Relaxed point defects in Bi3ScS6 (R-3)

Each is one defect in a periodic cell, named by the atoms that it adds and removes. Nearby atoms may have rearranged, and its site needn't be the most stable one. Unless it was free, the lattice is the bulk crystal's, which may come from another functional.

P in place of one S atom (Bi18PS35Sc6, atomic moments summing to 0.5 μB), loosely relaxed in r2SCAN:
60
Lattice="5.9196 -10.2531 0 -5.9196 -10.2531 0 0 0 -13.0918" pbc="T T T"
Sc -5.9 -10.25 -13.089
S -1.395 -15.275 -12.309
S 2.193 -14.009 -12.252
S -0.774 -11.604 -12.268
S 3.864 -9.959 -11.553
S -4.605 -8.668 -11.537
S 0.749 -1.938 -11.535
Bi 1.916 -4.673 -11.356
Bi 0.893 -9.564 -11.33
Bi -2.807 -6.274 -11.317
Sc 0.012 -13.653 -10.901
Bi -0.968 -17.804 -10.556
Bi 4.014 -12.411 -10.482
Bi -3.13 -10.794 -10.483
S 2.059 -7.145 -10.301
S -0.741 -4.907 -10.286
S -1.29 -8.462 -10.234
S 0.775 -15.73 -9.585
S -2.173 -13.349 -9.551
S 1.384 -11.939 -9.555
Sc 0.007 -6.833 -8.73
P -0.816 -18.491 -7.93
S 4.581 -12.032 -7.887
S -3.79 -10.541 -7.904
S 0.756 -8.756 -7.158
S -2.058 -6.52 -7.197
S 1.329 -5.252 -7.195
Bi 0.777 -16.447 -7.01
Bi -2.78 -13.11 -6.978
Bi 1.961 -11.545 -6.95
Sc 0.001 -0.092 -6.459
Bi -1.918 -8.96 -6.13
Bi 2.775 -7.39 -6.131
Bi -0.935 -4.157 -6.117
S -0.72 -11.734 -5.954
S -1.317 -15.265 -5.869
S 2.107 -13.933 -5.872
S 3.735 -9.94 -5.169
S -4.562 -8.542 -5.191
S 0.802 -2.109 -5.158
Sc 0.035 -13.639 -4.369
S -1.358 -8.554 -3.551
S 2.202 -7.145 -3.551
S -0.799 -4.793 -3.53
S 0.753 -15.591 -2.813
S -2.041 -13.331 -2.829
S 1.309 -12.037 -2.819
Bi 3.137 -9.696 -2.587
Bi -4.019 -8.111 -2.606
Bi 0.897 -2.73 -2.578
Sc -0.009 -6.838 -2.188
Bi -1.875 -15.768 -1.77
Bi 2.812 -14.239 -1.751
Bi -0.883 -10.939 -1.759
S -3.866 -10.566 -1.568
S -0.724 -18.559 -1.544
S 4.62 -11.861 -1.517
S 0.79 -8.868 -0.825
S -2.183 -6.505 -0.826
S 1.371 -5.121 -0.845

P in place of one S atom (Bi18PS35Sc6, charge +2, atomic moments summing to 0.5 μB), loosely relaxed in r2SCAN:
60
Lattice="5.9196 -10.2531 0 -5.9196 -10.2531 0 0 0 -13.0918" pbc="T T T"
S -1.414 -15.254 -12.326
S 2.226 -13.89 -12.182
S -0.848 -11.621 -12.226
S 3.746 -10.035 -11.84
S -4.585 -8.73 -11.592
S 0.712 -1.963 -11.528
Bi 1.885 -4.697 -11.367
Bi 0.797 -9.58 -11.34
Bi -2.787 -6.309 -11.284
Sc -0.048 -13.667 -10.863
Bi -0.974 -17.873 -10.783
Bi 3.926 -12.333 -10.61
Bi -3.172 -10.849 -10.44
S 2.061 -7.173 -10.312
S -1.346 -8.453 -10.185
S -0.757 -4.903 -10.214
S 0.64 -15.851 -9.601
S -2.238 -13.418 -9.536
S 1.337 -11.952 -9.477
Sc 0.052 -6.844 -8.776
S 4.454 -10.692 -8.27
P 4.877 -8.688 -8.238
S -3.783 -10.654 -7.82
S 0.733 -8.763 -7.067
S -1.993 -6.559 -7.137
S 1.35 -5.317 -7.118
Bi 1.063 -16.193 -6.975
Bi -2.818 -13.208 -6.961
Bi 1.648 -11.345 -6.921
Sc -5.79 -10.236 -6.244
Bi -1.954 -9.012 -6.062
Bi -0.888 -4.282 -6.095
S 2.069 -13.993 -6.003
Bi 2.854 -7.449 -6.013
S -1.25 -15.35 -5.889
S -0.747 -11.765 -5.898
S -4.556 -8.357 -5.166
S 0.814 -2.117 -5.205
S 3.774 -9.973 -5.078
Sc 0.041 -13.736 -4.347
S -0.829 -4.859 -3.581
S -1.371 -8.634 -3.502
S 2.177 -7.214 -3.498
S -2.032 -13.371 -2.872
S 1.336 -12.079 -2.866
S 0.767 -15.598 -2.741
Bi 0.945 -2.759 -2.613
Bi 3.151 -9.716 -2.518
Bi -4.022 -8.069 -2.527
Sc -0.033 -6.891 -2.16
Bi -1.916 -15.794 -1.774
Bi -0.906 -10.991 -1.764
Bi 2.808 -14.179 -1.715
S 4.675 -11.925 -1.582
S -3.853 -10.621 -1.647
S -0.697 -18.568 -1.514
S 1.343 -5.127 -0.87
S 0.726 -8.904 -0.802
S -2.187 -6.496 -0.788
Sc -5.855 -10.33 -0.064

Ca in place of one Bi atom (Bi17CaS36Sc6, charge +1), loosely relaxed in r2SCAN:
60
Lattice="5.9196 -10.2531 0 -5.9196 -10.2531 0 0 0 -13.0918" pbc="T T T"
S -1.392 -15.298 -12.257
S 2.166 -13.958 -12.326
S -0.852 -11.628 -12.265
S 0.795 -2.064 -11.661
Bi -2.957 -6.085 -11.371
Bi 1.954 -4.731 -11.4
Bi 0.663 -9.561 -11.319
S 0.662 -19.236 -11.179
S 4.606 -9.677 -11.221
Sc 0.052 -13.599 -10.866
Bi 4.211 -12.423 -10.448
Bi -3.149 -11.014 -10.425
Ca -1.153 -17.277 -10.287
S -1.443 -8.457 -10.284
S 1.976 -7.173 -10.339
S -0.907 -4.896 -10.312
S 1.468 -11.85 -9.633
S 0.899 -15.554 -9.472
S -2.157 -13.382 -9.495
Sc -0.044 -6.861 -8.734
S 4.623 -12.042 -7.91
S -3.75 -10.636 -7.864
S -0.844 -18.397 -7.808
S 1.291 -5.207 -7.3
S 0.755 -8.781 -7.236
S -2.036 -6.537 -7.144
Bi 1.884 -11.549 -7.011
Bi 0.895 -16.399 -6.94
Bi -2.835 -13.127 -6.896
Sc -0.017 -20.444 -6.552
Bi 2.851 -7.417 -6.159
Bi -1.856 -9.006 -6.143
Bi -0.884 -4.141 -6.142
S -0.714 -11.754 -5.965
S -1.305 -15.297 -5.878
S 2.074 -13.978 -5.923
S 3.703 -9.942 -5.215
S -4.505 -8.551 -5.205
S 0.748 -2.031 -5.171
Sc 0.021 -13.671 -4.387
S -1.306 -8.609 -3.559
S -0.735 -4.821 -3.553
S 2.228 -7.161 -3.504
S 0.756 -15.629 -2.856
S -2.063 -13.382 -2.851
S 1.323 -12.057 -2.869
Bi -3.983 -8.103 -2.654
Bi 3.12 -9.682 -2.64
Bi 0.896 -2.756 -2.636
Sc 0.017 -6.876 -2.194
Bi -1.923 -15.812 -1.799
Bi 2.824 -14.314 -1.837
Bi -0.839 -10.948 -1.803
S -0.686 -18.597 -1.596
S -3.787 -10.557 -1.581
S 4.59 -11.888 -1.513
S 0.775 -8.909 -0.816
S -2.171 -6.5 -0.846
S 1.392 -5.148 -0.848
Sc -5.833 -10.325 -0.215

Fe in place of one Sc atom (Bi18FeS36Sc5, charge -1, atomic moments summing to 3.8 μB), relaxed in r2SCAN:
60
Lattice="5.9196 -10.2531 0 -5.9196 -10.2531 0 0 0 -13.0918" pbc="T T T"
S -1.368 -15.386 -12.263
S 2.175 -14.009 -12.26
S -0.764 -11.631 -12.27
S -4.618 -8.647 -11.558
S 3.873 -9.937 -11.527
S 0.74 -1.93 -11.521
Bi 0.867 -9.566 -11.324
Bi -2.805 -6.24 -11.329
Bi 1.935 -4.714 -11.334
Sc 0.001 -13.676 -10.888
Bi -0.887 -17.834 -10.419
Bi 4.039 -12.367 -10.42
Bi -3.152 -10.809 -10.426
S 2.051 -7.15 -10.268
S -0.748 -4.903 -10.276
S -1.301 -8.452 -10.236
S 0.785 -15.726 -9.534
S -2.184 -13.34 -9.538
S 1.369 -11.94 -9.54
Sc -0.004 -6.834 -8.698
S -0.69 -18.529 -7.868
S 4.568 -11.912 -7.853
S -3.812 -10.617 -7.857
S 0.762 -8.763 -7.163
S -2.067 -6.541 -7.164
S 1.295 -5.202 -7.207
Bi 1.95 -11.512 -6.952
Bi 0.882 -16.444 -6.946
Bi -2.837 -13.083 -6.948
Fe 0.001 0 -6.546
Bi -1.947 -8.994 -6.14
Bi 2.84 -7.423 -6.144
Bi -0.88 -4.062 -6.145
S -1.294 -15.304 -5.885
S 2.069 -13.964 -5.928
S -0.76 -11.743 -5.929
S 3.814 -9.889 -5.235
S -4.565 -8.594 -5.238
S 0.692 -1.977 -5.224
Sc 0.006 -13.673 -4.395
S -1.367 -8.566 -3.552
S 2.186 -7.165 -3.555
S -0.783 -4.78 -3.558
S 1.303 -12.054 -2.856
S 0.751 -15.603 -2.815
S -2.048 -13.356 -2.824
Bi 3.154 -9.697 -2.667
Bi -4.038 -8.139 -2.672
Bi 0.889 -2.672 -2.673
Sc 0.001 -6.83 -2.204
Bi -1.933 -15.792 -1.758
Bi 2.808 -14.266 -1.763
Bi -0.865 -10.94 -1.768
S -0.738 -18.576 -1.57
S -3.871 -10.569 -1.565
S 4.62 -11.858 -1.533
S 0.766 -8.875 -0.822
S -2.173 -6.497 -0.832
S 1.37 -5.12 -0.83
Sc -5.918 -10.253 0.001

Fe in place of one Sc atom (Bi18FeS36Sc5, charge +1, atomic moments summing to 3.7 μB), relaxed in r2SCAN:
60
Lattice="5.9196 -10.2531 0 -5.9196 -10.2531 0 0 0 -13.0918" pbc="T T T"
Fe -0.001 -0.002 -13.09
S -1.38 -15.387 -12.263
S -0.769 -11.653 -12.273
S 2.197 -14.027 -12.234
S 4.044 -9.986 -11.701
S -4.714 -8.812 -11.737
S 0.766 -1.988 -11.595
Bi -2.818 -6.246 -11.36
Bi 0.842 -9.57 -11.334
Bi 1.937 -4.721 -11.344
Sc 0.02 -13.68 -10.879
Bi -0.929 -17.84 -10.529
Bi 4.106 -12.446 -10.499
Bi -3.12 -10.915 -10.491
S -1.31 -8.496 -10.278
S 2.069 -7.206 -10.291
S -0.782 -4.952 -10.326
S 0.779 -15.771 -9.581
S 1.423 -11.953 -9.577
S -2.167 -13.359 -9.541
Sc -0.003 -6.876 -8.721
S -0.804 -18.478 -7.937
S 4.584 -12.013 -7.903
S -3.745 -10.597 -7.899
S 1.295 -5.216 -7.25
S 0.732 -8.776 -7.151
S -2.047 -6.518 -7.171
Bi 0.875 -16.384 -6.973
Bi 1.915 -11.545 -6.989
Bi -2.814 -13.094 -6.944
Sc -0.002 -0.001 -6.545
Bi -1.917 -8.963 -6.101
Bi 2.811 -7.414 -6.144
Bi -0.879 -4.124 -6.117
S 2.043 -13.99 -5.919
S -0.734 -11.732 -5.938
S -1.299 -15.293 -5.84
S 3.742 -9.912 -5.19
S -4.587 -8.496 -5.186
S 0.8 -2.03 -5.152
Sc 0 -13.633 -4.369
S -1.426 -8.555 -3.512
S 2.164 -7.149 -3.548
S -0.782 -4.738 -3.509
S 0.78 -15.557 -2.763
S -2.071 -13.302 -2.798
S 1.307 -12.012 -2.812
Bi 3.117 -9.593 -2.598
Bi -4.109 -8.062 -2.59
Bi 0.925 -2.669 -2.561
Sc -0.023 -6.829 -2.211
Bi -0.845 -10.938 -1.756
Bi -1.94 -15.787 -1.747
Bi 2.817 -14.261 -1.731
S -0.77 -18.519 -1.494
S 4.711 -11.697 -1.352
S -4.048 -10.523 -1.388
S -2.199 -6.481 -0.856
S 0.766 -8.856 -0.816
S 1.377 -5.122 -0.828

Fe in place of one Sc atom (Bi18FeS36Sc5, charge +3, atomic moments summing to 3.7 μB), loosely relaxed in r2SCAN:
60
Lattice="5.9196 -10.2531 0 -5.9196 -10.2531 0 0 0 -13.0918" pbc="T T T"
S -1.247 -15.517 -12.205
S 2.271 -13.872 -12.189
S -0.806 -11.669 -12.225
S 3.788 -9.95 -11.742
S -4.627 -8.591 -11.632
S 0.725 -1.925 -11.55
Bi 1.822 -4.695 -11.364
Bi 0.822 -9.551 -11.332
Bi -2.752 -6.332 -11.332
Sc 0.038 -13.652 -10.824
Bi 3.961 -12.326 -10.662
Bi -0.863 -17.721 -10.647
Bi -3.149 -10.853 -10.452
S 2.049 -7.156 -10.314
S -1.346 -8.427 -10.179
S -0.708 -4.878 -10.245
S -2.218 -13.361 -9.566
S 0.771 -15.8 -9.48
S 1.403 -11.926 -9.452
Sc 0.068 -6.816 -8.747
S 4.587 -10.927 -8.033
S 5.002 -8.951 -7.968
S -3.76 -10.651 -7.854
S 0.762 -8.748 -7.068
S -1.993 -6.536 -7.105
S 1.336 -5.276 -7.097
Bi -2.846 -13.168 -7
Bi 1.094 -16.174 -6.874
Bi 1.705 -11.333 -6.865
Fe -5.705 -10.265 -6.364
Bi -1.883 -9.066 -6.11
Bi -0.914 -4.263 -6.134
Bi 2.879 -7.45 -5.954
S -1.262 -15.308 -5.923
S 2.065 -13.965 -5.943
S -0.772 -11.749 -5.913
S -4.608 -8.633 -5.283
S 0.68 -1.91 -5.3
S 3.792 -9.933 -5.082
Sc -0.024 -13.713 -4.335
S -1.356 -8.622 -3.55
S -0.811 -4.793 -3.601
S 2.199 -7.167 -3.453
S 1.332 -12.074 -2.872
S 0.746 -15.619 -2.801
S -2.033 -13.378 -2.792
Bi 3.158 -9.739 -2.556
Bi -4.04 -8.146 -2.616
Bi 0.937 -2.674 -2.646
Sc -0.049 -6.855 -2.177
Bi -1.88 -15.835 -1.754
Bi 2.789 -14.19 -1.761
Bi -0.865 -10.965 -1.739
S -0.688 -18.578 -1.59
S -3.831 -10.59 -1.577
S 4.676 -11.928 -1.537
S -2.26 -6.551 -0.86
S 1.314 -5.01 -0.892
S 0.704 -8.857 -0.783
Sc -5.89 -10.266 -0.044

Fe in place of one Sc atom (Bi18FeS36Sc5, charge -3, atomic moments summing to 3.6 μB), relaxed in r2SCAN:
60
Lattice="5.9196 -10.2531 0 -5.9196 -10.2531 0 0 0 -13.0918" pbc="T T T"
S -1.37 -15.402 -12.255
S 2.176 -14.02 -12.256
S -0.759 -11.655 -12.27
S 3.885 -9.938 -11.505
S -4.634 -8.643 -11.548
S 0.74 -1.918 -11.498
Bi 0.904 -9.606 -11.32
Bi -2.831 -6.272 -11.327
Bi 1.96 -4.674 -11.322
Sc 0.004 -13.678 -10.887
Bi -0.931 -17.8 -10.417
Bi 4.025 -12.415 -10.418
Bi -3.112 -10.797 -10.428
S 2.044 -7.147 -10.297
S -0.747 -4.916 -10.296
S -1.284 -8.46 -10.241
S 0.821 -15.714 -9.523
S -2.176 -13.341 -9.54
S 1.373 -11.934 -9.541
Sc 0.005 -6.837 -8.701
S -3.836 -10.599 -7.871
S -0.728 -18.557 -7.847
S 4.575 -11.855 -7.844
S 0.802 -8.768 -7.194
S -2.053 -6.537 -7.167
S 1.288 -5.202 -7.217
Bi 0.895 -16.476 -6.927
Bi -2.888 -13.05 -6.932
Bi 2.001 -11.481 -6.935
Fe 0.001 0 -6.546
Bi -2.001 -9.025 -6.157
Bi 2.89 -7.456 -6.158
Bi -0.893 -4.03 -6.165
S -1.286 -15.304 -5.875
S 2.055 -13.969 -5.925
S -0.801 -11.738 -5.897
S 3.838 -9.907 -5.221
S -4.573 -8.651 -5.248
S 0.73 -1.948 -5.245
Sc -0.004 -13.67 -4.391
S -1.372 -8.572 -3.552
S 2.178 -7.165 -3.551
S -0.821 -4.793 -3.569
S 1.286 -12.047 -2.851
S 0.749 -15.59 -2.796
S -2.04 -13.359 -2.793
Bi 3.113 -9.709 -2.664
Bi -4.023 -8.09 -2.674
Bi 0.935 -2.707 -2.675
Sc -0.002 -6.828 -2.206
Bi -1.957 -15.833 -1.77
Bi 2.834 -14.233 -1.764
Bi -0.904 -10.899 -1.774
S -0.738 -18.588 -1.594
S -3.883 -10.569 -1.588
S 4.637 -11.863 -1.544
S 0.763 -8.851 -0.822
S -2.174 -6.487 -0.835
S 1.372 -5.104 -0.837
Sc -5.918 -10.253 0

Fe in place of one Sc atom (Bi18FeS36Sc5, charge -2, atomic moments summing to 3 μB), relaxed in r2SCAN:
60
Lattice="5.9196 -10.2531 0 -5.9196 -10.2531 0 0 0 -13.0918" pbc="T T T"
S -1.371 -15.388 -12.261
S 2.17 -14.023 -12.259
S -0.737 -11.643 -12.281
S 3.874 -9.938 -11.523
S -4.624 -8.651 -11.548
S 0.738 -1.922 -11.509
Bi 0.868 -9.579 -11.321
Bi -2.811 -6.242 -11.33
Bi 1.947 -4.702 -11.33
Sc 0.002 -13.678 -10.878
Bi -0.898 -17.836 -10.413
Bi 4.04 -12.38 -10.415
Bi -3.147 -10.809 -10.41
S 2.05 -7.143 -10.28
S -0.751 -4.906 -10.277
S -1.296 -8.455 -10.233
S 0.788 -15.731 -9.521
S -2.177 -13.337 -9.54
S 1.372 -11.939 -9.54
Sc 0.002 -6.836 -8.69
S 4.57 -11.855 -7.857
S -3.847 -10.609 -7.854
S -0.702 -18.553 -7.845
S 0.797 -8.772 -7.192
S -2.059 -6.541 -7.166
S 1.291 -5.199 -7.215
Bi 0.885 -16.465 -6.926
Bi -2.871 -13.05 -6.935
Bi 1.989 -11.497 -6.946
Fe 0.001 0 -6.546
Bi 2.873 -7.457 -6.156
Bi -0.882 -4.041 -6.166
Bi -1.987 -9.009 -6.145
S -1.289 -15.308 -5.878
S 2.062 -13.965 -5.926
S -0.795 -11.734 -5.899
S 3.849 -9.897 -5.238
S -4.568 -8.65 -5.235
S 0.704 -1.953 -5.246
Sc 0 -13.67 -4.402
S -1.37 -8.567 -3.552
S 2.179 -7.168 -3.552
S -0.786 -4.775 -3.571
S 1.298 -12.051 -2.86
S 0.753 -15.601 -2.815
S -2.048 -13.363 -2.812
Bi 3.149 -9.696 -2.682
Bi -4.037 -8.126 -2.677
Bi 0.9 -2.669 -2.678
Sc 0 -6.828 -2.214
Bi -1.945 -15.804 -1.762
Bi 2.813 -14.264 -1.762
Bi -0.866 -10.927 -1.771
S -0.736 -18.584 -1.582
S -3.872 -10.568 -1.569
S 4.626 -11.855 -1.543
S 0.74 -8.863 -0.812
S -2.167 -6.483 -0.832
S 1.373 -5.118 -0.831
Sc -5.918 -10.253 0

Fe in place of one Sc atom (Bi18FeS36Sc5, atomic moments summing to 4.5 μB), relaxed in r2SCAN:
60
Lattice="5.9196 -10.2531 0 -5.9196 -10.2531 0 0 0 -13.0918" pbc="T T T"
S -1.376 -15.384 -12.257
S 2.176 -14.017 -12.25
S -0.774 -11.631 -12.268
S -4.65 -8.693 -11.66
S 3.93 -9.945 -11.616
S 0.72 -1.885 -11.626
Bi 1.894 -4.7 -11.351
Bi 0.894 -9.551 -11.34
Bi -2.809 -6.279 -11.348
Sc 0 -13.673 -10.892
Bi -0.896 -17.829 -10.525
Bi 4.047 -12.385 -10.511
Bi -3.139 -10.809 -10.516
S -1.3 -8.46 -10.261
S 2.048 -7.155 -10.301
S -0.751 -4.91 -10.306
S 0.786 -15.736 -9.56
S -2.193 -13.334 -9.565
S 1.382 -11.94 -9.566
Sc -0.004 -6.839 -8.727
S -0.787 -18.471 -7.927
S 4.563 -11.985 -7.91
S -3.745 -10.582 -7.91
S 0.74 -8.769 -7.16
S -2.051 -6.519 -7.163
S 1.302 -5.221 -7.211
Bi 0.882 -16.384 -6.977
Bi -2.801 -13.1 -6.98
Bi 1.902 -11.54 -6.983
Sc -0.002 -0.001 -6.545
Bi -1.905 -8.968 -6.106
Bi 2.798 -7.409 -6.109
Bi -0.885 -4.124 -6.113
S -1.305 -15.288 -5.879
S 2.048 -13.989 -5.926
S -0.743 -11.739 -5.929
S 3.742 -9.926 -5.18
S -4.567 -8.523 -5.18
S 0.785 -2.037 -5.163
Sc 0 -13.671 -4.363
S -1.386 -8.568 -3.524
S 2.19 -7.174 -3.524
S -0.789 -4.772 -3.53
S 0.748 -15.598 -2.784
S -2.051 -13.353 -2.789
S 1.297 -12.049 -2.83
Bi 3.136 -9.699 -2.574
Bi -4.051 -8.123 -2.579
Bi 0.893 -2.679 -2.564
Sc -0.003 -6.836 -2.198
Bi -0.897 -10.957 -1.75
Bi -1.897 -15.807 -1.738
Bi 2.805 -14.23 -1.742
S -0.724 -18.622 -1.464
S -3.933 -10.563 -1.473
S 4.647 -11.815 -1.43
S 0.771 -8.877 -0.822
S -2.178 -6.492 -0.839
S 1.372 -5.125 -0.832
Fe -0.002 -0.001 0.001

Fe in place of one Sc atom (Bi18FeS36Sc5, charge +2, atomic moments summing to 2.9 μB), loosely relaxed in r2SCAN:
60
Lattice="5.9196 -10.2531 0 -5.9196 -10.2531 0 0 0 -13.0918" pbc="T T T"
S -1.389 -15.372 -12.255
S -0.764 -11.62 -12.254
S 2.179 -14.015 -12.245
S 4.038 -9.968 -11.732
S -4.713 -8.776 -11.739
S 0.682 -1.79 -11.724
Bi -2.813 -6.193 -11.35
Bi 0.824 -9.583 -11.345
Bi 1.969 -4.741 -11.345
Sc 0.004 -13.668 -10.863
Bi -0.915 -17.805 -10.504
Bi 4.044 -12.415 -10.497
Bi -3.115 -10.81 -10.493
S -1.312 -8.481 -10.294
S 2.071 -7.144 -10.311
S -0.778 -4.897 -10.319
S 0.766 -15.763 -9.572
S -2.204 -13.309 -9.572
S 1.413 -11.937 -9.579
Sc -0.011 -6.841 -8.711
S -0.813 -18.473 -7.925
S 4.579 -12.003 -7.911
S -3.736 -10.563 -7.907
S 0.736 -8.771 -7.179
S -2.054 -6.518 -7.179
S 1.304 -5.219 -7.233
Bi 0.875 -16.397 -6.956
Bi -2.805 -13.093 -6.958
Bi 1.916 -11.54 -6.968
Sc -0.002 -0.001 -6.545
Bi -1.918 -8.967 -6.123
Bi 2.802 -7.415 -6.131
Bi -0.879 -4.112 -6.133
S -1.307 -15.29 -5.857
S 2.051 -13.989 -5.911
S -0.739 -11.737 -5.91
S 3.733 -9.946 -5.183
S -4.583 -8.504 -5.178
S 0.811 -2.035 -5.165
Sc 0.008 -13.669 -4.38
S -1.416 -8.572 -3.511
S 2.201 -7.198 -3.518
S -0.77 -4.746 -3.517
S 0.775 -15.611 -2.77
S -2.072 -13.365 -2.779
S 1.307 -12.028 -2.796
Bi 3.111 -9.699 -2.597
Bi -4.047 -8.093 -2.592
Bi 0.913 -2.704 -2.586
Sc -0.008 -6.841 -2.227
Bi -1.972 -15.768 -1.744
Bi 2.81 -14.315 -1.739
Bi -0.828 -10.925 -1.745
S -0.685 -18.718 -1.366
S 4.711 -11.732 -1.352
S -4.041 -10.541 -1.358
S 0.76 -8.888 -0.836
S -2.182 -6.493 -0.844
S 1.385 -5.138 -0.835
Fe -0.001 -0.001 0.001

V in place of one Sc atom (Bi18S36Sc5V, charge +2), loosely relaxed in r2SCAN:
60
Lattice="5.9196 -10.2531 0 -5.9196 -10.2531 0 0 0 -13.0918" pbc="T T T"
V -0.078 -20.308 -13.047
S -1.356 -15.388 -12.259
S 2.193 -13.984 -12.24
S -0.796 -11.604 -12.248
S 4.01 -9.93 -11.714
S -4.73 -8.704 -11.722
S 0.708 -1.792 -11.742
Bi -2.808 -6.187 -11.358
Bi 1.972 -4.701 -11.367
Bi 0.805 -9.563 -11.331
Sc 0.013 -13.644 -10.881
Bi 4.099 -12.449 -10.513
Bi -3.125 -10.875 -10.491
Bi -0.941 -17.722 -10.435
S -1.318 -8.438 -10.294
S 2.081 -7.109 -10.303
S -0.762 -4.873 -10.343
S -2.195 -13.275 -9.564
S 1.445 -11.959 -9.595
S 0.688 -15.728 -9.526
Sc -0.009 -6.824 -8.705
S -0.829 -18.46 -7.881
S 4.586 -12.029 -7.916
S -3.744 -10.559 -7.897
S 0.731 -8.763 -7.201
S -2.066 -6.502 -7.199
S 1.296 -5.209 -7.217
Bi 1.912 -11.549 -6.991
Bi 0.851 -16.387 -6.915
Bi -2.813 -13.067 -6.929
Sc -0.009 -0.016 -6.537
Bi -1.925 -8.959 -6.154
Bi 2.773 -7.407 -6.104
Bi -0.881 -4.114 -6.105
S 2.044 -13.98 -5.906
S -0.741 -11.722 -5.904
S -1.327 -15.278 -5.831
S 3.71 -9.965 -5.193
S -4.57 -8.525 -5.189
S 0.806 -2.034 -5.149
Sc 0.006 -13.662 -4.362
S -1.397 -8.542 -3.527
S 2.19 -7.221 -3.5
S -0.769 -4.738 -3.492
S 0.781 -15.595 -2.783
S -2.059 -13.339 -2.766
S 1.293 -12.014 -2.786
Bi 3.081 -9.803 -2.611
Bi -3.962 -8.129 -2.616
Bi 0.903 -2.656 -2.545
Sc 0.017 -6.822 -2.195
Bi -1.945 -15.758 -1.77
Bi 2.826 -14.28 -1.75
Bi -0.894 -10.905 -1.742
S -0.7 -18.701 -1.439
S 4.685 -11.753 -1.367
S -3.976 -10.514 -1.393
S 0.768 -8.884 -0.817
S -2.173 -6.485 -0.825
S 1.4 -5.113 -0.837

V in place of one Sc atom (Bi18S36Sc5V, atomic moments summing to 1.8 μB), relaxed in r2SCAN:
60
Lattice="5.9196 -10.2531 0 -5.9196 -10.2531 0 0 0 -13.0918" pbc="T T T"
S -1.379 -15.387 -12.253
S 2.172 -14.017 -12.251
S -0.768 -11.628 -12.264
S -4.652 -8.702 -11.656
S 3.935 -9.945 -11.63
S 0.71 -1.881 -11.621
Bi -2.801 -6.269 -11.35
Bi 0.884 -9.55 -11.342
Bi 1.9 -4.708 -11.35
Sc -0.002 -13.672 -10.884
Bi -0.888 -17.828 -10.527
Bi 4.044 -12.374 -10.514
Bi -3.151 -10.813 -10.515
S -1.302 -8.461 -10.266
S 2.052 -7.15 -10.298
S -0.759 -4.906 -10.302
S 0.79 -15.736 -9.557
S -2.2 -13.348 -9.563
S 1.37 -11.931 -9.56
Sc -0.005 -6.838 -8.733
S -0.784 -18.472 -7.927
S 4.561 -11.976 -7.913
S -3.747 -10.584 -7.911
S 0.738 -8.766 -7.164
S -2.047 -6.519 -7.165
S 1.298 -5.223 -7.211
Bi 0.884 -16.393 -6.973
Bi -2.807 -13.101 -6.975
Bi 1.906 -11.535 -6.977
Sc -0.001 -0.001 -6.546
Bi -1.907 -8.973 -6.111
Bi 2.803 -7.407 -6.115
Bi -0.888 -4.116 -6.116
S -1.302 -15.287 -5.879
S 2.044 -13.988 -5.923
S -0.743 -11.743 -5.924
S 3.746 -9.925 -5.178
S -4.565 -8.531 -5.176
S 0.783 -2.035 -5.164
Sc 0.001 -13.671 -4.357
S -1.374 -8.578 -3.528
S 2.196 -7.16 -3.528
S -0.794 -4.773 -3.534
S 0.757 -15.602 -2.786
S -2.054 -13.358 -2.79
S 1.298 -12.047 -2.824
Bi 3.148 -9.693 -2.574
Bi -4.051 -8.135 -2.574
Bi 0.888 -2.683 -2.564
Sc -0.002 -6.837 -2.207
Bi -1.902 -15.802 -1.741
Bi 2.802 -14.238 -1.739
Bi -0.887 -10.957 -1.748
S -0.715 -18.624 -1.47
S -3.94 -10.567 -1.461
S 4.652 -11.806 -1.437
S 0.763 -8.88 -0.825
S -2.175 -6.49 -0.838
S 1.376 -5.123 -0.837
V -0.001 -0.002 0.001

V in place of one Sc atom (Bi18S36Sc5V, charge -2, atomic moments summing to 1.9 μB), relaxed in r2SCAN:
60
Lattice="5.9196 -10.2531 0 -5.9196 -10.2531 0 0 0 -13.0918" pbc="T T T"
S -1.364 -15.414 -12.254
S 2.183 -14.001 -12.262
S -0.788 -11.64 -12.278
S -4.635 -8.636 -11.558
S 3.871 -9.939 -11.528
S 0.743 -1.921 -11.509
Bi 0.871 -9.574 -11.319
Bi -2.822 -6.234 -11.323
Bi 1.957 -4.694 -11.319
Sc 0 -13.675 -10.894
Bi -0.897 -17.815 -10.408
Bi 4.03 -12.37 -10.421
Bi -3.145 -10.794 -10.419
S 2.042 -7.15 -10.284
S -0.751 -4.903 -10.283
S -1.304 -8.45 -10.23
S -2.183 -13.323 -9.552
S 1.373 -11.935 -9.551
S 0.785 -15.719 -9.542
Sc -0.003 -6.83 -8.7
S -3.799 -10.611 -7.852
S -0.762 -18.512 -7.845
S 4.55 -11.908 -7.842
S 0.774 -8.754 -7.161
S 1.279 -5.196 -7.21
S -2.04 -6.53 -7.144
Bi 0.952 -16.46 -6.929
Bi -2.882 -13.114 -6.944
Bi 1.941 -11.461 -6.941
V 5.919 -10.252 -6.547
Bi -1.942 -9.043 -6.15
Bi -0.951 -4.044 -6.163
Bi 2.88 -7.389 -6.148
S 2.041 -13.975 -5.951
S -1.278 -15.308 -5.885
S -0.775 -11.751 -5.927
S 3.8 -9.894 -5.242
S -4.55 -8.598 -5.249
S 0.763 -1.993 -5.246
Sc 0.006 -13.679 -4.393
S -1.371 -8.569 -3.542
S 2.189 -7.181 -3.538
S -0.78 -4.787 -3.549
S 1.307 -12.059 -2.862
S 0.753 -15.604 -2.808
S -2.04 -13.359 -2.808
Bi 3.149 -9.712 -2.673
Bi -4.027 -8.138 -2.671
Bi 0.898 -2.692 -2.684
Sc 0.004 -6.831 -2.198
Bi -1.955 -15.812 -1.77
Bi 2.823 -14.273 -1.77
Bi -0.866 -10.933 -1.773
S -0.74 -18.587 -1.582
S -3.867 -10.567 -1.564
S 4.636 -11.87 -1.533
S 0.79 -8.867 -0.816
S -2.179 -6.506 -0.83
S 1.367 -5.093 -0.836
Sc -5.917 -10.253 0
